Relaxed crystal structures

BeO (P63/mmc), relaxed in r2SCAN+rVV10:
{"group": "P6_3/mmc", "cell": {"a": 2.684, "c": 5.183}, "sites": [["Be", "2c", "1/3", "2/3", 0.25], ["O", "2d", "1/3", "2/3", 0.75]]}

LaO (Cm), relaxed in r2SCAN+rVV10:
{"group": "Cm", "cell": {"a": 12.054, "b": 3.613, "c": 23.119, "beta": 84.31}, "sites": [["La", "2a", 0, 0, 0], ["La", "2a", 0.2615, 0, 0.0669], ["La", "2a", 0.5215, 0, 0.1343], ["La", "2a", 0.7801, 0, 0.2017], ["La", "2a", 0.0407, 0, 0.2699], ["La", "2a", 0.3051, 0, 0.3339], ["La", "2a", 0.5527, 0, 0.407], ["La", "2a", 0.7913, 0, 0.4789], ["La", "2a", 0.2034, -0.5, 0.6628], ["La", "2a", 0.4593, 0, 0.5897], ["La", "2a", 0.7204, -0.5, 0.7969], ["La", "2a", 0.957, 0, 0.7329], ["La", "2a", 0.2403, -0.5, 0.932], ["La", "2a", 0.4825, 0, 0.8642], ["O", "2a", 0.631, 0, 0.0331], ["O", "2a", 0.8909, 0, 0.1014], ["O", "2a", 0.1503, 0, 0.1681], ["O", "2a", 0.4129, 0, 0.2327], ["O", "2a", 0.671, 0, 0.3055], ["O", "2a", 0.9226, 0, 0.3761], ["O", "2a", 0.1975, 0, 0.4247], ["O", "2a", 0.3375, 0, 0.6891], ["O", "2a", 0.8291, 0, 0.5751], ["O", "2a", 0.0641, 0, 0.6357], ["O", "2a", 0.3499, -0.5, 0.8337], ["O", "2a", 0.5885, 0, 0.762], ["O", "2a", 0.8711, -0.5, 0.9649], ["O", "2a", 0.111, 0, 0.8992]]}

LaO (P-3m1), relaxed in r2SCAN+rVV10:
{"group": "P-3m1", "cell": {"a": 3.741, "c": 24.379}, "sites": [["La", "2d", "1/3", "2/3", 0.0715], ["La", "2c", 0, 0, 0.1892], ["La", "2d", "2/3", "1/3", 0.3056], ["La", "2d", "1/3", "2/3", 0.4325], ["O", "2d", "2/3", "1/3", 0.1333], ["O", "2d", "1/3", "2/3", 0.2485], ["O", "2c", 0, 0, 0.3664], ["O", "2d", "2/3", "1/3", 0.4636]]}

LaO (P3m1), relaxed in r2SCAN+rVV10:
{"group": "P3m1", "cell": {"a": 3.873, "c": 18.89}, "sites": [["La", "1a", 0, 0, 0], ["La", "1b", "1/3", "2/3", 0.1711], ["La", "1a", 0, 0, 0.3311], ["La", "1c", "2/3", "1/3", 0.5048], ["La", "1a", 0, 0, 0.6655], ["La", "1c", "2/3", "1/3", 0.8313], ["O", "1a", 0, 0, 0.1267], ["O", "1c", "2/3", "1/3", 0.244], ["O", "1b", "1/3", "2/3", 0.3616], ["O", "1a", 0, 0, 0.4656], ["O", "1b", "1/3", "2/3", 0.5811], ["O", "1c", "2/3", "1/3", 0.6995]]}

AcO (P3m1), relaxed in r2SCAN+rVV10:
{"group": "P3m1", "cell": {"a": 4.044, "c": 29.074}, "sites": [["Ac", "1a", 0, 0, 0], ["Ac", "1b", "1/3", "2/3", 0.1133], ["Ac", "1a", 0, 0, 0.2195], ["Ac", "1c", "2/3", "1/3", 0.3305], ["Ac", "1a", 0, 0, 0.4378], ["Ac", "1c", "2/3", "1/3", 0.5492], ["Ac", "1a", 0, 0, 0.6555], ["Ac", "1c", "2/3", "1/3", 0.7692], ["Ac", "1b", "1/3", "2/3", 0.8832], ["O", "1a", 0, 0, 0.0884], ["O", "1c", "2/3", "1/3", 0.1659], ["O", "1b", "1/3", "2/3", 0.2445], ["O", "1a", 0, 0, 0.3095], ["O", "1b", "1/3", "2/3", 0.3849], ["O", "1c", "2/3", "1/3", 0.4624], ["O", "1a", 0, 0, 0.5246], ["O", "1b", "1/3", "2/3", 0.6036], ["O", "1c", "2/3", "1/3", 0.6817]]}

AcO (P3m1), relaxed in r2SCAN+rVV10:
{"group": "P3m1", "cell": {"a": 4.059, "c": 38.607}, "sites": [["Ac", "1a", 0, 0, 0], ["Ac", "1b", "1/3", "2/3", 0.0854], ["Ac", "1a", 0, 0, 0.1653], ["Ac", "1b", "1/3", "2/3", 0.2488], ["Ac", "1a", 0, 0, 0.3285], ["Ac", "1c", "2/3", "1/3", 0.4122], ["Ac", "1a", 0, 0, 0.4925], ["Ac", "1c", "2/3", "1/3", 0.5761], ["Ac", "1a", 0, 0, 0.6559], ["Ac", "1c", "2/3", "1/3", 0.7404], ["Ac", "1b", "1/3", "2/3", 0.8288], ["Ac", "1c", "2/3", "1/3", 0.9123], ["O", "1a", 0, 0, 0.066], ["O", "1c", "2/3", "1/3", 0.1244], ["O", "1b", "1/3", "2/3", 0.1833], ["O", "1a", 0, 0, 0.2302], ["O", "1c", "2/3", "1/3", 0.2882], ["O", "1b", "1/3", "2/3", 0.3465], ["O", "1a", 0, 0, 0.396], ["O", "1b", "1/3", "2/3", 0.4523], ["O", "1c", "2/3", "1/3", 0.5105], ["O", "1a", 0, 0, 0.5574], ["O", "1b", "1/3", "2/3", 0.6159], ["O", "1c", "2/3", "1/3", 0.6743]]}

AcO (R3m), relaxed in r2SCAN+rVV10:
{"group": "R3m", "cell": {"a": 4.058, "c": 116.051}, "sites": [["Ac", "3a", 0, 0, 0], ["Ac", "3a", 0, 0, 0.3615], ["Ac", "3a", 0, 0, 0.0547], ["Ac", "3a", 0, 0, 0.4159], ["Ac", "3a", 0, 0, 0.1091], ["Ac", "3a", 0, 0, 0.8034], ["Ac", "3a", 0, 0, 0.1634], ["Ac", "3a", 0, 0, 0.8579], ["Ac", "3a", 0, 0, 0.2178], ["Ac", "3a", 0, 0, 0.9128], ["Ac", "3a", 0, 0, 0.6088], ["Ac", "3a", 0, 0, 0.3036], ["O", "3a", 0, 0, 0.022], ["O", "3a", 0, 0, 0.7081], ["O", "3a", 0, 0, 0.3942], ["O", "3a", 0, 0, 0.0765], ["O", "3a", 0, 0, 0.7626], ["O", "3a", 0, 0, 0.4486], ["O", "3a", 0, 0, 0.1316], ["O", "3a", 0, 0, 0.4836], ["O", "3a", 0, 0, 0.8362], ["O", "3a", 0, 0, 0.1852], ["O", "3a", 0, 0, 0.5381], ["O", "3a", 0, 0, 0.8909]]}

GdO (P3m1), relaxed in r2SCAN+rVV10:
{"group": "P3m1", "cell": {"a": 3.686, "c": 35.726}, "sites": [["Gd", "1a", 0, 0, 0], ["Gd", "1b", "1/3", "2/3", 0.0843], ["Gd", "1a", 0, 0, 0.1659], ["Gd", "1b", "1/3", "2/3", 0.2498], ["Gd", "1a", 0, 0, 0.3317], ["Gd", "1c", "2/3", "1/3", 0.4189], ["Gd", "1a", 0, 0, 0.5013], ["Gd", "1c", "2/3", "1/3", 0.5851], ["Gd", "1a", 0, 0, 0.6668], ["Gd", "1c", "2/3", "1/3", 0.7509], ["Gd", "1a", 0, 0, 0.8353], ["Gd", "1c", "2/3", "1/3", 0.9163], ["O", "1a", 0, 0, 0.0646], ["O", "1c", "2/3", "1/3", 0.1241], ["O", "1b", "1/3", "2/3", 0.1835], ["O", "1a", 0, 0, 0.2314], ["O", "1c", "2/3", "1/3", 0.2901], ["O", "1b", "1/3", "2/3", 0.3494], ["O", "1a", 0, 0, 0.401], ["O", "1b", "1/3", "2/3", 0.4598], ["O", "1c", "2/3", "1/3", 0.5188], ["O", "1a", 0, 0, 0.5667], ["O", "1b", "1/3", "2/3", 0.6258], ["O", "1c", "2/3", "1/3", 0.6855]]}

GdO (P3m1), relaxed in r2SCAN:
{"group": "P3m1", "cell": {"a": 3.696, "c": 36.003}, "sites": [["Gd", "1a", 0, 0, 0], ["Gd", "1b", "1/3", "2/3", 0.0841], ["Gd", "1a", 0, 0, 0.1658], ["Gd", "1b", "1/3", "2/3", 0.2493], ["Gd", "1a", 0, 0, 0.3312], ["Gd", "1c", "2/3", "1/3", 0.419], ["Gd", "1a", 0, 0, 0.5015], ["Gd", "1c", "2/3", "1/3", 0.585], ["Gd", "1a", 0, 0, 0.6667], ["Gd", "1c", "2/3", "1/3", 0.7503], ["Gd", "1a", 0, 0, 0.835], ["Gd", "1c", "2/3", "1/3", 0.9161], ["O", "1a", 0, 0, 0.0643], ["O", "1c", "2/3", "1/3", 0.1237], ["O", "1b", "1/3", "2/3", 0.1831], ["O", "1a", 0, 0, 0.2309], ["O", "1c", "2/3", "1/3", 0.2894], ["O", "1b", "1/3", "2/3", 0.3484], ["O", "1a", 0, 0, 0.4009], ["O", "1b", "1/3", "2/3", 0.4598], ["O", "1c", "2/3", "1/3", 0.5188], ["O", "1a", 0, 0, 0.5666], ["O", "1b", "1/3", "2/3", 0.6255], ["O", "1c", "2/3", "1/3", 0.6851]]}

GdO (P3m1), relaxed in r2SCAN+rVV10:
{"group": "P3m1", "cell": {"a": 3.682, "c": 41.365}, "sites": [["Gd", "1a", 0, 0, 0], ["Gd", "1b", "1/3", "2/3", 0.0727], ["Gd", "1a", 0, 0, 0.1432], ["Gd", "1b", "1/3", "2/3", 0.2157], ["Gd", "1a", 0, 0, 0.2864], ["Gd", "1c", "2/3", "1/3", 0.3601], ["Gd", "1b", "1/3", "2/3", 0.435], ["Gd", "1c", "2/3", "1/3", 0.5004], ["Gd", "1a", 0, 0, 0.5691], ["Gd", "1c", "2/3", "1/3", 0.6417], ["Gd", "1a", 0, 0, 0.7123], ["Gd", "1c", "2/3", "1/3", 0.7849], ["Gd", "1a", 0, 0, 0.8577], ["Gd", "1c", "2/3", "1/3", 0.9279], ["O", "1a", 0, 0, 0.056], ["O", "1c", "2/3", "1/3", 0.1075], ["O", "1b", "1/3", "2/3", 0.1588], ["O", "1a", 0, 0, 0.2001], ["O", "1c", "2/3", "1/3", 0.251], ["O", "1b", "1/3", "2/3", 0.3024], ["O", "1a", 0, 0, 0.347], ["O", "1c", "2/3", "1/3", 0.4139], ["O", "1a", 0, 0, 0.468], ["O", "1b", "1/3", "2/3", 0.5323], ["O", "1c", "2/3", "1/3", 0.5841], ["O", "1a", 0, 0, 0.6256], ["O", "1b", "1/3", "2/3", 0.6766], ["O", "1c", "2/3", "1/3", 0.7282]]}

GdO (R-3m), relaxed in r2SCAN+rVV10:
{"group": "R-3m", "cell": {"a": 3.65, "c": 19.575}, "sites": [["Gd", "3a", 0, 0, 0], ["Gd", "3b", 0, 0, 0.5], ["O", "6c", 0, 0, 0.1134]]}

GdO (P-3m1), relaxed in r2SCAN+rVV10:
{"group": "P-3m1", "cell": {"a": 3.701, "c": 35.483}, "sites": [["Gd", "2d", "2/3", "1/3", 0.0405], ["Gd", "2d", "1/3", "2/3", 0.1254], ["Gd", "2d", "2/3", "1/3", 0.21], ["Gd", "2d", "1/3", "2/3", 0.2919], ["Gd", "2d", "2/3", "1/3", 0.3759], ["Gd", "2d", "1/3", "2/3", 0.458], ["O", "2d", "1/3", "2/3", 0.1909], ["O", "2c", 0, 0, 0.2505], ["O", "2d", "2/3", "1/3", 0.3098], ["O", "2d", "1/3", "2/3", 0.358], ["O", "2c", 0, 0, 0.4169], ["O", "2d", "2/3", "1/3", 0.4759]]}

GdO (P63/mmc), relaxed in r2SCAN+rVV10:
{"group": "P6_3/mmc", "cell": {"a": 3.384, "c": 5.915}, "sites": [["Gd", "2c", "1/3", "2/3", 0.25], ["O", "2a", 0, 0, 0]]}
